Relaxed surfaces of NiTa2O6 (P42/mnm)

Miller indices refer to the conventional cell with roughly a = 4.7 Å, c = 9.2 Å. A slab's termination, or an adsorbate's site, needn't be the most stable one. Unless it was free, the lattice is the bulk crystal's, which may come from another functional.

A (110) slab with H added as an adsorbate (1 H, 12 Ni, 72 O and 24 Ta atoms, net moment 1 μB), relaxed in HSE06+D4 with the first 66 atoms held:
109
Lattice="9.0847 0 0 0 13.369 0 0 0 24.2937" pbc="T T F"
O 4.542 3.337 6.248
O 4.542 10.021 6.247
O 1.552 3.335 6.284
O 7.533 3.335 6.284
O 1.552 10.02 6.283
O 7.532 10.02 6.283
O 0 1.223 7.393
O 2.95 1.264 7.382
O 6.135 1.264 7.382
Ta 2.989 3.335 7.381
Ta 6.096 3.335 7.381
O 0 5.449 7.397
O 2.948 5.406 7.387
O 6.137 5.406 7.387
O 0 7.908 7.393
O 2.95 7.949 7.382
O 6.135 7.949 7.382
Ta 2.989 10.02 7.38
Ta 6.096 10.02 7.38
O 0 12.133 7.397
O 2.948 12.09 7.386
O 6.137 12.09 7.386
Ni 0 3.336 7.488
Ni 0 10.02 7.487
Ni 4.542 6.676 7.597
Ni 4.542 13.361 7.597
Ta 1.54 6.679 7.703
Ta 7.544 6.679 7.703
Ta 1.54 13.364 7.703
Ta 7.544 13.364 7.703
O 4.542 3.335 8.838
O 4.542 10.019 8.838
O 1.64 3.334 8.941
O 7.444 3.334 8.941
O 1.64 10.019 8.94
O 7.445 10.019 8.94
O 1.531 0.001 9.557
O 4.542 0.001 9.61
O 7.554 0.001 9.557
O 1.531 6.686 9.557
O 4.542 6.685 9.611
O 7.554 6.686 9.557
Ni 0 -0.001 10.896
Ta 3.061 -0.001 10.897
Ta 6.024 -0.001 10.897
O 2.948 1.927 10.902
O 6.137 1.927 10.902
O 0 2.051 10.901
Ta 1.532 3.341 10.897
Ni 4.542 3.342 10.897
Ta 7.553 3.341 10.897
O 0 4.632 10.893
O 2.948 4.756 10.893
O 6.137 4.756 10.893
Ni 0 6.684 10.896
Ta 3.061 6.684 10.897
Ta 6.024 6.684 10.897
O 2.948 8.612 10.901
O 6.137 8.612 10.901
O 0 8.736 10.901
Ta 1.532 10.026 10.897
Ni 4.542 10.026 10.896
Ta 7.553 10.026 10.897
O 0 11.317 10.892
O 2.948 11.441 10.892
O 6.137 11.441 10.892
O 1.541 6.688 12.234
O 4.542 6.7 12.17
O 7.54 6.691 12.237
O 4.542 13.347 12.222
O 1.492 13.352 12.25
O 7.589 13.352 12.248
O 1.638 3.37 12.853
O 7.437 3.367 12.854
O 1.637 10.015 12.894
O 7.458 10.008 12.892
O 4.539 3.371 12.973
O 4.588 10.03 12.956
Ta 1.525 0.009 14.076
Ta 7.541 0.011 14.073
Ta 1.527 6.665 14.079
Ta 7.54 6.694 14.082
Ni 4.53 6.694 14.222
Ni 4.529 13.36 14.186
Ni 9.075 3.347 14.3
Ta 5.955 10.048 14.256
Ni 9.052 10.024 14.289
O 9.069 1.214 14.4
O 2.904 1.282 14.401
O 6.157 1.275 14.405
Ta 2.983 3.324 14.4
Ta 6.089 3.33 14.401
O 2.933 5.427 14.406
O 6.144 5.44 14.418
O 9.069 5.482 14.388
O 9.08 7.917 14.387
O 2.893 7.98 14.424
O 6.162 8.013 14.392
O 6.192 12.03 14.435
O 2.882 12.06 14.432
O 9.069 12.141 14.444
Ta 2.855 10.042 14.483
O 4.536 3.35 15.532
O 1.558 3.379 15.501
O 7.512 3.371 15.504
O 4.51 10.018 15.503
O 7.52 9.95 15.59
O 1.49 10.014 15.619
H 7.662 10.459 16.386

A (110) slab with H added as an adsorbate (1 H, 12 Ni, 72 O and 24 Ta atoms), relaxed in r2SCAN+U with the first 36 atoms held:
109
Lattice="9.1142 0 0 0 13.3794 0 0 0 24.3042" pbc="T T F"
O 1.568 3.346 6.287
O 4.556 3.345 6.256
O 7.541 3.344 6.285
O 1.567 10.036 6.286
O 4.554 10.034 6.256
O 7.54 10.033 6.285
O 9.112 1.224 7.4
O 2.948 1.269 7.389
O 6.158 1.272 7.39
Ta 3 3.34 7.386
Ta 6.114 3.346 7.388
O 2.95 5.415 7.393
O 6.161 5.417 7.392
O 9.11 5.462 7.405
O 9.112 7.914 7.4
O 2.948 7.959 7.389
O 6.158 7.962 7.39
Ta 2.997 10.03 7.387
Ta 6.111 10.036 7.387
O 2.95 12.105 7.394
O 6.16 12.107 7.392
O 9.11 12.152 7.406
Ni 9.112 3.343 7.485
Ni 9.111 10.033 7.485
Ni 4.554 -0.001 7.589
Ni 4.554 6.689 7.589
Ta 7.568 0.003 7.71
Ta 1.541 6.684 7.71
Ta 7.568 6.693 7.71
Ta 1.54 13.374 7.71
O 4.552 3.343 8.842
O 4.553 10.032 8.842
O 1.646 3.343 8.95
O 7.462 3.34 8.949
O 1.646 10.033 8.95
O 7.462 10.03 8.948
O 1.537 0.013 9.561
O 4.551 0.019 9.582
O 7.569 0.014 9.56
O 1.537 6.679 9.561
O 4.55 6.677 9.581
O 7.569 6.683 9.56
Ni 4.559 3.347 10.844
Ni 9.109 0.004 10.891
O 2.949 1.942 10.933
O 6.169 1.943 10.929
O 0.002 2.068 10.921
Ta 1.547 3.343 10.884
Ta 7.581 3.347 10.88
O 0.002 4.623 10.916
O 2.949 4.749 10.926
O 6.17 4.75 10.922
Ta 3.097 6.696 10.907
Ta 6.004 6.697 10.902
Ni 9.109 6.687 10.891
O 2.944 8.615 10.913
O 6.159 8.615 10.91
O 9.108 8.751 10.908
Ta 1.523 10.032 10.896
Ni 4.551 10.035 10.903
Ta 7.575 10.038 10.898
O 9.108 11.319 10.902
O 2.946 11.454 10.907
O 6.158 11.456 10.904
Ta 3.097 13.369 10.906
Ta 6.004 13.377 10.902
O 1.526 0.004 12.239
O 4.552 0.011 12.223
O 7.576 0.004 12.239
O 1.525 6.68 12.24
O 4.552 6.677 12.224
O 7.575 6.683 12.238
O 7.488 3.348 12.911
O 1.634 3.353 12.915
O 4.603 3.358 12.949
O 1.641 10.043 12.861
O 7.453 10.041 12.862
O 4.549 10.04 12.973
Ta 7.557 0.01 14.079
Ta 1.526 6.707 14.082
Ta 7.555 6.696 14.078
Ta 1.527 13.367 14.081
Ni 4.54 0.016 14.235
Ta 5.973 3.35 14.249
Ni 4.54 6.684 14.236
Ni 9.085 3.348 14.298
Ni 9.099 10.04 14.311
O 9.1 1.237 14.415
O 2.903 1.3 14.443
O 6.163 1.323 14.399
O 2.905 5.4 14.45
O 6.166 5.378 14.415
O 9.096 5.466 14.436
O 9.094 7.917 14.387
O 2.93 7.965 14.419
O 6.157 7.958 14.427
Ta 2.986 10.039 14.419
Ta 6.104 10.043 14.421
O 2.934 12.114 14.424
O 6.159 12.124 14.433
O 9.094 12.165 14.399
Ta 2.859 3.349 14.498
O 4.524 3.348 15.512
O 1.554 10.038 15.521
O 7.535 10.036 15.525
O 7.531 3.329 15.585
O 1.493 3.351 15.645
O 4.545 10.038 15.553
H 7.715 3.532 16.502

A (110) slab with H added as an adsorbate (1 H, 12 Ni, 72 O and 24 Ta atoms, net moment 1 μB), relaxed in r2SCAN+U with the first 36 atoms held:
109
Lattice="9.1142 0 0 0 13.3794 0 0 0 24.3042" pbc="T T F"
O 1.568 3.346 6.287
O 4.556 3.345 6.256
O 7.541 3.344 6.285
O 1.567 10.036 6.286
O 4.554 10.034 6.256
O 7.54 10.033 6.285
O 9.112 1.224 7.4
O 2.948 1.269 7.389
O 6.158 1.272 7.39
Ta 3 3.34 7.386
Ta 6.114 3.346 7.388
O 2.95 5.415 7.393
O 6.161 5.417 7.392
O 9.11 5.462 7.405
O 9.112 7.914 7.4
O 2.948 7.959 7.389
O 6.158 7.962 7.39
Ta 2.997 10.03 7.387
Ta 6.111 10.036 7.387
O 2.95 12.105 7.394
O 6.16 12.107 7.392
O 9.11 12.152 7.406
Ni 9.112 3.343 7.485
Ni 9.111 10.033 7.485
Ni 4.554 -0.001 7.589
Ni 4.554 6.689 7.589
Ta 7.568 0.003 7.71
Ta 1.541 6.684 7.71
Ta 7.568 6.693 7.71
Ta 1.54 13.374 7.71
O 4.552 3.343 8.842
O 4.553 10.032 8.842
O 1.646 3.343 8.95
O 7.462 3.34 8.949
O 1.646 10.033 8.95
O 7.462 10.03 8.948
O 4.554 13.343 9.541
O 1.544 6.71 9.565
O 4.554 6.714 9.629
O 7.563 6.71 9.564
O 1.542 13.362 9.559
O 7.567 13.363 9.558
Ta 3.142 0.004 10.914
Ta 5.967 0.012 10.912
O 2.957 1.931 10.912
O 6.152 1.932 10.913
O 9.109 2.062 10.906
Ta 1.526 3.32 10.898
Ta 7.578 3.336 10.9
Ni 4.553 3.352 10.903
O 9.11 4.63 10.901
O 2.939 4.773 10.901
O 6.167 4.775 10.9
Ta 3.07 6.677 10.91
Ta 6.037 6.688 10.912
Ni 9.111 6.692 10.909
O 2.938 8.63 10.947
O 6.174 8.631 10.948
O 9.112 8.753 10.913
Ta 1.539 10.042 10.86
Ni 4.554 10.024 10.905
Ta 7.572 10.057 10.861
O 9.112 11.309 10.908
Ni 9.112 13.375 10.881
O 2.951 11.419 10.959
O 6.156 11.419 10.956
O 4.554 6.693 12.195
O 1.518 13.374 12.235
O 7.59 13.367 12.235
O 1.541 6.697 12.256
O 7.569 6.693 12.256
O 4.555 13.369 12.285
O 1.652 3.356 12.859
O 7.457 3.358 12.859
O 1.583 10.024 12.915
O 7.525 10.026 12.914
O 4.554 3.367 12.972
O 4.556 10.003 13.106
Ta 1.536 0.015 14.071
Ta 7.573 0.002 14.071
Ta 1.544 6.688 14.108
Ta 7.566 6.67 14.108
Ni 4.555 6.7 14.22
Ni 4.555 13.367 14.244
Ni 9.11 3.349 14.311
Ta 6.228 10.04 14.345
Ta 2.884 10.051 14.339
O 9.109 1.228 14.383
O 2.937 1.276 14.428
O 6.175 1.273 14.428
Ta 2.995 3.337 14.422
Ta 6.11 3.324 14.421
O 2.951 5.427 14.434
O 6.151 5.426 14.429
O 9.113 5.463 14.397
O 2.945 7.974 14.427
O 6.174 7.973 14.433
Ni -0.001 10.028 14.43
O 2.923 12.084 14.426
O 6.184 12.08 14.428
O 9.113 12.15 14.439
O 9.112 7.913 14.458
O 1.562 3.36 15.522
O 7.543 3.37 15.52
O 4.553 3.343 15.555
O 1.624 10.004 15.636
O 4.558 10.04 15.633
O 7.493 10.013 15.636
H 4.558 10.066 16.592

A (110) slab with H added as an adsorbate (1 H, 12 Ni, 72 O and 24 Ta atoms, net moment 1 μB), relaxed in r2SCAN+U with the first 36 atoms held:
109
Lattice="9.1142 0 0 0 13.3794 0 0 0 24.3042" pbc="T T F"
O 1.568 3.346 6.287
O 4.556 3.345 6.256
O 7.541 3.344 6.285
O 1.567 10.036 6.286
O 4.554 10.034 6.256
O 7.54 10.033 6.285
O 9.112 1.224 7.4
O 2.948 1.269 7.389
O 6.158 1.272 7.39
Ta 3 3.34 7.386
Ta 6.114 3.346 7.388
O 2.95 5.415 7.393
O 6.161 5.417 7.392
O 9.11 5.462 7.405
O 9.112 7.914 7.4
O 2.948 7.959 7.389
O 6.158 7.962 7.39
Ta 2.997 10.03 7.387
Ta 6.111 10.036 7.387
O 2.95 12.105 7.394
O 6.16 12.107 7.392
O 9.11 12.152 7.406
Ni 9.112 3.343 7.485
Ni 9.111 10.033 7.485
Ni 4.554 -0.001 7.589
Ni 4.554 6.689 7.589
Ta 7.568 0.003 7.71
Ta 1.541 6.684 7.71
Ta 7.568 6.693 7.71
Ta 1.54 13.374 7.71
O 4.552 3.343 8.842
O 4.553 10.032 8.842
O 1.646 3.343 8.95
O 7.462 3.34 8.949
O 1.646 10.033 8.95
O 7.462 10.03 8.948
O 4.559 0.026 9.539
O 1.542 0.008 9.557
O 7.569 0.011 9.558
O 1.543 6.677 9.563
O 4.561 6.675 9.624
O 7.566 6.679 9.565
Ni 4.551 3.341 10.845
Ni 9.113 0.003 10.876
O 2.943 1.947 10.938
O 6.156 1.948 10.939
O 9.107 2.071 10.921
Ta 1.53 3.33 10.877
Ta 7.561 3.33 10.887
O 9.106 4.627 10.918
O 2.934 4.754 10.921
O 6.168 4.754 10.925
Ni -0.001 6.685 10.903
Ta 3.076 6.692 10.898
Ta 6.042 6.696 10.908
O 2.944 8.604 10.902
O 6.171 8.606 10.907
O 0.002 8.744 10.904
Ta 1.535 10.045 10.898
Ni 4.557 10.031 10.904
Ta 7.585 10.046 10.896
O 0.001 11.313 10.905
O 2.958 11.444 10.916
O 6.157 11.442 10.917
Ta 3.148 13.37 10.908
Ta 5.968 13.368 10.914
O 1.523 -0.001 12.23
O 7.594 0.003 12.235
O 1.546 6.681 12.247
O 4.557 6.676 12.191
O 4.557 0.012 12.29
O 7.572 6.68 12.253
O 4.509 3.347 12.947
O 1.622 3.36 12.917
O 7.476 3.351 12.919
O 1.657 10.014 12.866
O 7.469 10.015 12.861
O 4.561 10.007 12.974
Ta 1.559 6.677 14.092
Ta 7.58 6.699 14.101
Ta 1.55 13.372 14.06
Ta 7.587 13.356 14.067
Ta 3.136 3.322 14.244
Ni 4.57 6.669 14.223
Ni 4.57 0 14.252
Ni 0.025 3.343 14.309
Ni 0.01 10.02 14.31
O 0.015 1.222 14.418
O 2.942 1.31 14.411
O 2.96 5.37 14.396
O 6.195 5.393 14.449
O 0.009 5.453 14.435
O 0.016 7.899 14.395
O 2.964 7.933 14.433
O 6.162 7.941 14.425
Ta 3.003 10.039 14.423
Ta 6.12 10.039 14.418
O 0.016 12.147 14.389
O 2.945 12.101 14.434
O 6.182 12.094 14.424
O 6.211 1.288 14.454
Ta 6.249 3.324 14.499
O 4.582 3.338 15.511
O 1.574 10 15.528
O 7.554 10 15.518
O 7.613 3.346 15.65
O 1.583 3.364 15.585
O 4.563 10.024 15.554
H 1.425 3.275 16.524

A (110) slab with H added as an adsorbate (1 H, 12 Ni, 72 O and 24 Ta atoms, net moment 1 μB), relaxed in r2SCAN+U with the first 36 atoms held:
109
Lattice="9.1142 0 0 0 13.3794 0 0 0 24.3042" pbc="T T F"
O 1.568 3.346 6.287
O 4.556 3.345 6.256
O 7.541 3.344 6.285
O 1.567 10.036 6.286
O 4.554 10.034 6.256
O 7.54 10.033 6.285
O 9.112 1.224 7.4
O 2.948 1.269 7.389
O 6.158 1.272 7.39
Ta 3 3.34 7.386
Ta 6.114 3.346 7.388
O 2.95 5.415 7.393
O 6.161 5.417 7.392
O 9.11 5.462 7.405
O 9.112 7.914 7.4
O 2.948 7.959 7.389
O 6.158 7.962 7.39
Ta 2.997 10.03 7.387
Ta 6.111 10.036 7.387
O 2.95 12.105 7.394
O 6.16 12.107 7.392
O 9.11 12.152 7.406
Ni 9.112 3.343 7.485
Ni 9.111 10.033 7.485
Ni 4.554 -0.001 7.589
Ni 4.554 6.689 7.589
Ta 7.568 0.003 7.71
Ta 1.541 6.684 7.71
Ta 7.568 6.693 7.71
Ta 1.54 13.374 7.71
O 4.552 3.343 8.842
O 4.553 10.032 8.842
O 1.646 3.343 8.95
O 7.462 3.34 8.949
O 1.646 10.033 8.95
O 7.462 10.03 8.948
O 4.558 0.025 9.539
O 1.541 0.008 9.558
O 7.569 0.011 9.559
O 1.543 6.677 9.564
O 4.557 6.674 9.625
O 7.566 6.679 9.564
Ni 4.55 3.337 10.843
Ni 9.113 0.003 10.876
O 2.942 1.948 10.936
O 6.155 1.948 10.936
O 9.106 2.071 10.921
Ta 1.529 3.329 10.876
Ta 7.561 3.33 10.887
O 9.106 4.626 10.919
O 2.933 4.754 10.923
O 6.167 4.755 10.926
Ta 3.073 6.692 10.902
Ta 6.04 6.696 10.906
Ni 9.113 6.685 10.905
O 2.942 8.605 10.903
O 6.169 8.606 10.905
O 0 8.745 10.905
Ta 1.532 10.045 10.897
Ni 4.556 10.033 10.903
Ta 7.583 10.047 10.896
O 0 11.313 10.907
O 2.957 11.443 10.915
O 6.157 11.443 10.918
Ta 3.146 13.369 10.909
Ta 5.969 13.369 10.913
O 1.523 0.005 12.231
O 7.593 0.009 12.236
O 4.556 6.678 12.192
O 4.556 0.017 12.289
O 1.544 6.684 12.252
O 7.57 6.686 12.252
O 4.506 3.342 12.944
O 1.62 3.36 12.917
O 7.474 3.353 12.918
O 1.656 10.021 12.865
O 7.467 10.016 12.862
O 4.56 10.013 12.973
Ta 1.555 6.677 14.098
Ta 7.578 6.711 14.1
Ta 1.549 13.372 14.062
Ta 7.585 13.369 14.068
Ta 3.136 3.328 14.243
Ni 4.568 6.678 14.224
Ni 4.568 0.012 14.254
Ni 0.027 3.347 14.309
Ni 0.008 10.027 14.309
O 0.015 1.229 14.429
O 2.929 1.32 14.432
O 2.962 5.377 14.397
O 6.195 5.4 14.447
O 0.006 5.459 14.427
O 0.016 7.905 14.401
O 2.959 7.94 14.437
O 6.158 7.951 14.426
Ta 3.003 10.042 14.42
Ta 6.119 10.05 14.418
O 2.948 12.11 14.434
O 6.184 12.105 14.426
O 0.014 12.155 14.386
O 6.207 1.297 14.456
Ta 6.249 3.334 14.498
O 4.583 3.345 15.51
O 1.573 10.015 15.524
O 7.553 10.008 15.518
O 1.578 3.404 15.594
O 7.613 3.351 15.647
O 4.562 10.033 15.553
H 1.452 3.071 16.482

A (110) slab with H added as an adsorbate (1 H, 12 Ni, 72 O and 24 Ta atoms, net moment 1 μB), relaxed in r2SCAN+U with the first 36 atoms held:
109
Lattice="9.1142 0 0 0 13.3794 0 0 0 24.3042" pbc="T T F"
O 1.568 3.346 6.287
O 4.556 3.345 6.256
O 7.541 3.344 6.285
O 1.567 10.036 6.286
O 4.554 10.034 6.256
O 7.54 10.033 6.285
O 9.112 1.224 7.4
O 2.948 1.269 7.389
O 6.158 1.272 7.39
Ta 3 3.34 7.386
Ta 6.114 3.346 7.388
O 2.95 5.415 7.393
O 6.161 5.417 7.392
O 9.11 5.462 7.405
O 9.112 7.914 7.4
O 2.948 7.959 7.389
O 6.158 7.962 7.39
Ta 2.997 10.03 7.387
Ta 6.111 10.036 7.387
O 2.95 12.105 7.394
O 6.16 12.107 7.392
O 9.11 12.152 7.406
Ni 9.112 3.343 7.485
Ni 9.111 10.033 7.485
Ni 4.554 -0.001 7.589
Ni 4.554 6.689 7.589
Ta 7.568 0.003 7.71
Ta 1.541 6.684 7.71
Ta 7.568 6.693 7.71
Ta 1.54 13.374 7.71
O 4.552 3.343 8.842
O 4.553 10.032 8.842
O 1.646 3.343 8.95
O 7.462 3.34 8.949
O 1.646 10.033 8.95
O 7.462 10.03 8.948
O 4.557 0.016 9.528
O 1.54 0.009 9.56
O 7.57 0.011 9.56
O 1.543 6.678 9.565
O 4.558 6.674 9.626
O 7.566 6.679 9.565
Ni 4.551 3.339 10.841
Ni 9.113 0.004 10.876
O 2.945 1.949 10.929
O 6.154 1.949 10.93
O 9.106 2.07 10.922
Ta 1.53 3.328 10.873
Ta 7.56 3.328 10.884
O 9.106 4.624 10.922
O 2.93 4.755 10.924
O 6.168 4.754 10.926
Ni -0.001 6.684 10.905
Ta 3.074 6.693 10.901
Ta 6.041 6.695 10.907
O 2.942 8.604 10.905
O 6.172 8.605 10.908
O 0.001 8.746 10.906
Ta 1.534 10.048 10.894
Ni 4.556 10.035 10.902
Ta 7.582 10.049 10.894
O 0 11.314 10.905
O 2.957 11.443 10.912
O 6.156 11.441 10.913
Ta 3.151 13.371 10.892
Ta 5.963 13.368 10.895
O 1.527 0.004 12.228
O 7.587 0.006 12.23
O 4.556 6.677 12.193
O 4.557 0.017 12.295
O 1.545 6.681 12.253
O 7.572 6.681 12.255
O 1.623 3.35 12.919
O 7.47 3.349 12.92
O 4.507 3.352 12.944
O 1.658 10.023 12.866
O 7.465 10.021 12.862
O 4.56 10.014 12.973
Ta 1.55 0 14.055
Ta 1.557 6.682 14.098
Ta 7.58 6.707 14.101
Ta 7.586 13.362 14.059
Ta 3.137 3.326 14.24
Ni 4.569 6.675 14.226
Ni 4.571 0.006 14.262
Ni 0.023 3.344 14.304
Ni 0.009 10.029 14.304
O 0.01 1.228 14.408
O 2.953 1.31 14.417
O 2.96 5.377 14.409
O 0.011 5.459 14.44
O 0.016 7.906 14.399
O 2.962 7.941 14.438
O 6.16 7.949 14.425
Ta 3.002 10.045 14.42
Ta 6.117 10.046 14.416
O 2.953 12.116 14.444
O 6.172 12.108 14.433
O 0.016 12.154 14.377
O 6.203 1.289 14.464
Ta 6.251 3.332 14.501
O 6.197 5.398 14.453
O 4.584 3.344 15.51
O 1.571 10.016 15.523
O 7.554 10.013 15.513
O 1.58 3.351 15.578
O 7.616 3.351 15.65
O 4.561 10.031 15.553
H 1.436 3.362 16.523

A (110) slab with H added as an adsorbate (1 H, 12 Ni, 72 O and 24 Ta atoms, net moment 1 μB), relaxed in r2SCAN+U with the first 36 atoms held:
109
Lattice="9.1142 0 0 0 13.3794 0 0 0 24.3042" pbc="T T F"
O 1.568 3.346 6.287
O 4.556 3.345 6.256
O 7.541 3.344 6.285
O 1.567 10.036 6.286
O 4.554 10.034 6.256
O 7.54 10.033 6.285
O 9.112 1.224 7.4
O 2.948 1.269 7.389
O 6.158 1.272 7.39
Ta 3 3.34 7.386
Ta 6.114 3.346 7.388
O 2.95 5.415 7.393
O 6.161 5.417 7.392
O 9.11 5.462 7.405
O 9.112 7.914 7.4
O 2.948 7.959 7.389
O 6.158 7.962 7.39
Ta 2.997 10.03 7.387
Ta 6.111 10.036 7.387
O 2.95 12.105 7.394
O 6.16 12.107 7.392
O 9.11 12.152 7.406
Ni 9.112 3.343 7.485
Ni 9.111 10.033 7.485
Ni 4.554 -0.001 7.589
Ni 4.554 6.689 7.589
Ta 7.568 0.003 7.71
Ta 1.541 6.684 7.71
Ta 7.568 6.693 7.71
Ta 1.54 13.374 7.71
O 4.552 3.343 8.842
O 4.553 10.032 8.842
O 1.646 3.343 8.95
O 7.462 3.34 8.949
O 1.646 10.033 8.95
O 7.462 10.03 8.948
O 4.559 0.024 9.538
O 1.542 0.007 9.558
O 7.568 0.011 9.559
O 1.543 6.678 9.564
O 4.558 6.675 9.626
O 7.565 6.679 9.564
Ni 4.549 3.336 10.842
Ni 9.113 0.003 10.876
O 2.942 1.947 10.932
O 6.155 1.948 10.935
O 9.106 2.07 10.92
Ta 1.529 3.328 10.877
Ta 7.56 3.33 10.886
O 9.105 4.626 10.918
O 2.934 4.755 10.92
O 6.167 4.755 10.926
Ta 3.073 6.691 10.902
Ta 6.04 6.697 10.907
Ni 9.113 6.685 10.905
O 2.942 8.604 10.903
O 6.169 8.607 10.905
O 0.001 8.745 10.904
Ta 1.534 10.045 10.897
Ni 4.557 10.033 10.903
Ta 7.584 10.048 10.896
O 0 11.313 10.907
O 2.958 11.443 10.915
O 6.157 11.443 10.919
Ta 3.148 13.369 10.908
Ta 5.967 13.369 10.914
O 1.525 0.004 12.232
O 7.593 0.009 12.236
O 4.555 6.677 12.192
O 4.555 0.017 12.291
O 1.545 6.683 12.253
O 7.57 6.687 12.253
O 4.506 3.337 12.942
O 1.624 3.363 12.911
O 7.475 3.352 12.917
O 1.656 10.019 12.865
O 7.468 10.014 12.862
O 4.561 10.013 12.973
Ta 1.555 6.677 14.099
Ta 7.579 6.711 14.1
Ta 1.551 13.369 14.063
Ta 7.587 13.369 14.068
Ta 3.14 3.329 14.243
Ni 4.569 6.676 14.226
Ni 4.57 0.012 14.257
Ni 0.03 3.348 14.303
Ni 0.01 10.027 14.309
O 0.017 1.229 14.431
O 2.929 1.322 14.437
O 2.959 5.373 14.401
O 6.197 5.4 14.448
O 0.007 5.458 14.425
O 0.017 7.905 14.403
O 2.961 7.937 14.439
O 6.158 7.95 14.426
Ta 3.005 10.04 14.42
Ta 6.121 10.05 14.418
O 2.951 12.109 14.433
O 6.186 12.104 14.427
O 0.016 12.154 14.385
O 6.209 1.296 14.457
Ta 6.254 3.334 14.499
O 4.587 3.346 15.508
O 1.575 10.015 15.524
O 7.555 10.007 15.517
O 7.619 3.35 15.645
O 1.579 3.405 15.595
O 4.563 10.032 15.553
H 1.443 2.96 16.432

A (110) slab (12 Ni, 72 O and 24 Ta atoms), relaxed in r2SCAN+U with the first 36 atoms held:
108
Lattice="9.1142 0 0 0 13.3794 0 0 0 24.3042" pbc="T T F"
O 1.568 3.346 6.287
O 4.556 3.345 6.256
O 7.541 3.344 6.285
O 1.567 10.036 6.286
O 4.554 10.034 6.256
O 7.54 10.033 6.285
O 9.112 1.224 7.4
O 2.948 1.269 7.389
O 6.158 1.272 7.39
Ta 3 3.34 7.386
Ta 6.114 3.346 7.388
O 2.95 5.415 7.393
O 6.161 5.417 7.392
O 9.11 5.462 7.405
O 9.112 7.914 7.4
O 2.948 7.959 7.389
O 6.158 7.962 7.39
Ta 2.997 10.03 7.387
Ta 6.111 10.036 7.387
O 2.95 12.105 7.394
O 6.16 12.107 7.392
O 9.11 12.152 7.406
Ni 9.112 3.343 7.485
Ni 9.111 10.033 7.485
Ni 4.554 -0.001 7.589
Ni 4.554 6.689 7.589
Ta 7.568 0.003 7.71
Ta 1.541 6.684 7.71
Ta 7.568 6.693 7.71
Ta 1.54 13.374 7.71
O 4.552 3.343 8.842
O 4.553 10.032 8.842
O 1.646 3.343 8.95
O 7.462 3.34 8.949
O 1.646 10.033 8.95
O 7.462 10.03 8.948
O 1.54 -0.001 9.563
O 4.554 -0.001 9.622
O 7.567 0.002 9.562
O 1.54 6.689 9.562
O 4.554 6.688 9.622
O 7.567 6.691 9.562
Ta 3.071 -0.001 10.905
Ta 6.036 -0.001 10.904
Ni 9.111 -0.001 10.904
O 2.942 1.924 10.905
O 6.165 1.925 10.905
O 9.11 2.056 10.904
Ta 1.526 3.342 10.904
Ni 4.553 3.344 10.905
Ta 7.577 3.345 10.905
O 9.109 4.631 10.904
O 2.941 4.762 10.904
O 6.167 4.764 10.905
Ta 3.071 6.686 10.905
Ta 6.036 6.692 10.904
Ni 9.111 6.689 10.904
O 2.942 8.614 10.906
O 6.165 8.615 10.904
O 9.112 8.746 10.904
Ta 1.531 10.031 10.904
Ni 4.554 10.033 10.905
Ta 7.581 10.035 10.904
O 9.111 11.321 10.904
O 2.941 11.453 10.905
O 6.167 11.453 10.903
O 1.54 0 12.247
O 7.567 0 12.247
O 1.54 6.686 12.247
O 4.554 6.689 12.186
O 7.567 6.693 12.246
O 4.554 13.378 12.186
O 1.646 3.344 12.859
O 7.463 3.342 12.861
O 1.646 10.033 12.861
O 7.461 10.031 12.859
O 4.554 3.343 12.967
O 4.554 10.033 12.967
Ta 7.568 0.004 14.099
Ta 1.54 6.681 14.099
Ta 7.568 6.696 14.099
Ta 1.54 13.374 14.099
Ni 4.554 -0.001 14.22
Ni 4.554 6.688 14.22
Ni 9.11 3.344 14.325
Ni 9.112 10.033 14.323
O 9.112 1.224 14.409
O 2.948 1.269 14.42
O 6.158 1.272 14.418
Ta 2.998 3.339 14.421
Ta 6.112 3.348 14.423
O 2.952 5.415 14.415
O 6.162 5.418 14.418
O 9.109 5.463 14.406
O 9.113 7.914 14.406
O 2.946 7.959 14.42
O 6.156 7.962 14.418
Ta 2.996 10.029 14.422
Ta 6.109 10.037 14.422
O 2.949 12.105 14.416
O 6.16 12.107 14.418
O 9.11 12.152 14.404
O 1.569 3.347 15.522
O 7.541 3.342 15.525
O 1.567 10.037 15.524
O 7.541 10.032 15.521
O 4.555 3.345 15.552
O 4.553 10.034 15.552
